Relaxed crystal structures

KSn2SbTe (R3m), relaxed in r2SCAN+rVV10:
{"group": "R3m", "cell": {"a": 4.422, "c": 29.788}, "sites": [["K", "3a", 0, 0, 0], ["Sb", "3a", 0, 0, 0.4153], ["Sn", "3a", 0, 0, 0.7959], ["Sn", "3a", 0, 0, 0.198], ["Te", "3a", 0, 0, 0.5853]]}

KPb2BiTe (R3m), relaxed in r2SCAN+rVV10:
{"group": "R3m", "cell": {"a": 4.587, "c": 30.301}, "sites": [["K", "3a", 0, 0, 0], ["Bi", "3a", 0, 0, 0.4133], ["Pb", "3a", 0, 0, 0.7968], ["Pb", "3a", 0, 0, 0.2038], ["Te", "3a", 0, 0, 0.5904]]}

RbPb2SbTe (R3m), relaxed in r2SCAN+rVV10:
{"group": "R3m", "cell": {"a": 4.553, "c": 31.232}, "sites": [["Rb", "3a", 0, 0, 0], ["Sb", "3a", 0, 0, 0.4137], ["Pb", "3a", 0, 0, 0.7932], ["Pb", "3a", 0, 0, 0.1998], ["Te", "3a", 0, 0, 0.5849]]}

AuGaTe2 (I-42d), relaxed in PBEsol:
{"group": "I-42d", "cell": {"a": 6.211, "c": 12.24}, "sites": [["Au", "4a", 0, 0, 0], ["Ga", "4b", 0, 0, 0.5], ["Te", "8d", 0.2566, 0.25, 0.125]]}
